Relaxed structures: CuC2N3

In CuC2N3, one Cu atom in 8 was replaced by Co or Pb. All runs used one cell of 48 atoms, in which the atoms and the lattice relaxed.

CuC2N3 (Cmcm), relaxed in r2SCAN+rVV10:
{"group": "Cmcm", "cell": {"a": 3.37, "b": 5.791, "c": 15.617}, "sites": [["C", "8f", 0, 0.1836, 0.1767], ["Cu", "4a", 0, 0, 0], ["N", "4c", 0, 0.2839, 0.25], ["N", "8f", 0, 0.1191, 0.106]]}

Co substituting for Cu in CuC2N3 (Cmcm), 1 in 8, spin-polarized, relaxed in r2SCAN+D3(BJ):
{"group": "C2/m", "cell": {"a": 11.566, "b": 6.789, "c": 16.351, "beta": 108.72}, "sites": [["C", "4i", 0.1865, 0.5, 0.6729], ["C", "4i", 0.19, 0, 0.6754], ["C", "4i", 0.24, 0.5, 0.1771], ["C", "4i", 0.2424, 0, 0.1799], ["C", "8j", 0.0067, 0.2493, 0.8206], ["C", "8j", 0.0624, 0.2473, 0.3274], ["Co", "2c", 0, 0, 0.5], ["Cu", "2d", 0, 0.5, 0.5], ["Cu", "4f", 0.25, 0.25, 0.5], ["Cu", "4g", 0, 0.249, 0], ["Cu", "4i", 0.2497, 0.5, 0.9988], ["N", "4i", 0.1196, 0.5, 0.6022], ["N", "4i", 0.1241, 0, 0.6043], ["N", "4i", 0.2243, 0.5, 0.2512], ["N", "4i", 0.2277, 0, 0.2544], ["N", "4i", 0.2397, 0.5, 0.1057], ["N", "4i", 0.2412, 0, 0.1084], ["N", "8j", 0.0084, 0.2493, 0.8923], ["N", "8j", 0.0215, 0.2499, 0.7461], ["N", "8j", 0.1269, 0.2448, 0.3989]]}

Co substituting for Cu in CuC2N3 (Cmcm), 1 in 8, spin-polarized, relaxed in rVV10:
{"group": "C2/m", "cell": {"a": 11.684, "b": 6.875, "c": 16.776, "beta": 109.11}, "sites": [["C", "4i", 0.1758, 0.5, 0.6751], ["C", "4i", 0.1784, 0, 0.6773], ["C", "4i", 0.2472, 0.5, 0.8205], ["C", "4i", 0.2486, 0, 0.8231], ["C", "8j", 0.0036, 0.2498, 0.1788], ["C", "8j", 0.0736, 0.2486, 0.3248], ["Co", "2c", 0, 0, 0.5], ["Cu", "2d", 0, 0.5, 0.5], ["Cu", "4f", 0.25, 0.25, 0.5], ["Cu", "4g", 0, 0.2494, 0], ["Cu", "4i", 0.2498, 0.5, 0.9988], ["N", "4i", 0.1099, 0.5, 0.6051], ["N", "4i", 0.1141, 0, 0.6067], ["N", "4i", 0.2368, 0.5, 0.2499], ["N", "4i", 0.2388, 0, 0.2528], ["N", "4i", 0.2492, 0.5, 0.1064], ["N", "4i", 0.25, 0.5, 0.8911], ["N", "8j", 0.0003, 0.2497, 0.1081], ["N", "8j", 0.0104, 0.2502, 0.7479], ["N", "8j", 0.1377, 0.2469, 0.3954]]}

Co substituting for Cu in CuC2N3 (Cmcm), 1 in 8, spin-polarized, relaxed in r2SCAN+rVV10:
{"group": "C2/m", "cell": {"a": 11.506, "b": 6.742, "c": 16.325, "beta": 108.55}, "sites": [["C", "4i", 0.1878, 0.5, 0.6727], ["C", "4i", 0.1912, 0, 0.6752], ["C", "4i", 0.2391, 0.5, 0.1773], ["C", "4i", 0.2414, 0, 0.18], ["C", "8j", 0.0077, 0.2493, 0.8205], ["C", "8j", 0.0611, 0.2471, 0.3276], ["Co", "2c", 0, 0, 0.5], ["Cu", "2d", 0, 0.5, 0.5], ["Cu", "4f", 0.25, 0.25, 0.5], ["Cu", "4g", 0, 0.2491, 0], ["Cu", "4i", 0.2497, 0.5, 0.9988], ["N", "4i", 0.1207, 0.5, 0.602], ["N", "4i", 0.1251, 0, 0.604], ["N", "4i", 0.2228, 0.5, 0.2514], ["N", "4i", 0.226, 0, 0.2545], ["N", "4i", 0.2391, 0.5, 0.1058], ["N", "4i", 0.2406, 0, 0.1084], ["N", "8j", 0.0091, 0.2494, 0.8922], ["N", "8j", 0.0231, 0.2499, 0.7459], ["N", "8j", 0.1256, 0.2445, 0.3993]]}

Co substituting for Cu in CuC2N3 (Cmcm), 1 in 8, spin-polarized, relaxed in HSE06+D3(BJ):
{"group": "C2/m", "cell": {"a": 11.922, "b": 7.015, "c": 16.368, "beta": 109.81}, "sites": [["C", "4i", 0.1889, 0.5, 0.6734], ["C", "4i", 0.1929, 0, 0.676], ["C", "4i", 0.2362, 0.5, 0.1766], ["C", "4i", 0.2392, 0, 0.1792], ["C", "8j", 0.0101, 0.2492, 0.8212], ["C", "8j", 0.0601, 0.2471, 0.3269], ["Co", "2c", 0, 0, 0.5], ["Cu", "2d", 0, 0.5, 0.5], ["Cu", "4f", 0.25, 0.25, 0.5], ["Cu", "4g", 0, 0.2491, 0], ["Cu", "4i", 0.2492, 0.5, 0.9988], ["N", "4i", 0.1204, 0.5, 0.6035], ["N", "4i", 0.1252, 0, 0.6057], ["N", "4i", 0.2217, 0.5, 0.2505], ["N", "4i", 0.2257, 0, 0.2536], ["N", "4i", 0.2372, 0.5, 0.106], ["N", "4i", 0.2393, 0, 0.1085], ["N", "8j", 0.0104, 0.2491, 0.8921], ["N", "8j", 0.0237, 0.2496, 0.7468], ["N", "8j", 0.1266, 0.2448, 0.3976]]}
